Relaxed surfaces of LaMoN3 (Pna21)

Miller indices refer to the conventional cell with roughly a = 5.7 Å, b = 5.7 Å, c = 8.1 Å. A slab's termination, or an adsorbate's site, needn't be the most stable one. Unless it was free, the lattice is the bulk crystal's, which may come from another functional.

A (112) slab (16 La, 16 Mo and 48 N atoms), relaxed in r2SCAN with the first 32 atoms held:
80
Lattice="7.996 0 0 -0.0739 11.4577 0 0 0 27.1243" pbc="T T F"
Mo 5.818 4.224 12.049
N 0.026 4.295 11.963
Mo 1.881 4.267 12.004
La 3.858 1.45 12.134
La 7.895 1.477 12.105
Mo 2.104 9.817 12.189
Mo 6.041 9.773 12.233
N 3.869 10.455 12.239
La 0.103 7.039 12.277
La 4.062 7.012 12.305
N 7.896 9.733 12.262
N 4.053 4.291 12.685
N 6.194 6 13.547
N 2.17 8.516 13.511
N 6.277 0.239 13.58
N 1.791 2.723 13.577
N 5.648 8.892 13.843
N 6.31 3.064 13.944
N 1.719 5.664 13.892
N 1.728 11.361 13.925
N 4.061 1.505 14.827
Mo 1.857 1.434 14.912
Mo 5.916 1.478 14.868
La 3.86 10.145 14.969
La 7.819 10.118 14.997
La 4.138 4.25 15.14
N 3.935 6.943 15.125
Mo 2.08 6.983 15.096
Mo 6.139 7.027 15.052
N 7.904 7.665 15.102
La 0.101 4.222 15.168
N 0.092 1.501 15.549
N 5.787 2.775 8.058
N 6.045 5.666 8.067
N 6.022 8.611 8.138
N 1.95 5.328 8.475
N 1.809 10.952 8.486
La 4.168 4.302 8.958
La 7.829 4.338 9.096
Mo 5.965 7.132 9.084
Mo 6.099 1.623 9.339
N 3.867 7.204 9.336
La 4.021 9.89 9.28
N 6.08 11.148 9.361
Mo 1.968 0.981 9.465
N 3.809 1.294 9.495
N 0.093 1.859 9.5
Mo 2.039 6.78 9.494
La -0.033 9.686 9.45
N 0.042 7.142 9.666
N 2.268 3.292 10.606
N 2.11 8.868 10.646
N 6.062 11.344 10.725
N 5.74 5.548 10.832
N 5.794 2.715 10.992
N 5.741 8.478 11.027
N 1.744 0.282 11.181
N 2.163 6.028 11.232
N 5.723 11.18 16.35
N 2.143 3.234 16.396
N 2.227 8.865 16.363
N 6.17 5.77 16.49
N 1.707 6.078 16.77
N 6.013 2.768 16.96
N 2.509 0.264 17.121
Mo 6.181 4.346 17.806
La 3.804 7.264 17.828
La 7.922 7.265 17.777
N 5.803 8.458 17.844
Mo 1.921 9.998 17.751
N 0.038 10.223 17.87
Mo 6.155 10.321 17.924
La 0.238 1.533 17.959
Mo 2.172 4.142 17.984
N 3.993 4.672 18.107
La 4.153 1.532 18.209
N 7.913 4.517 18.421
N 2.075 2.699 19.064
N 2.683 9.093 19.066
N 5.777 0.056 19.17
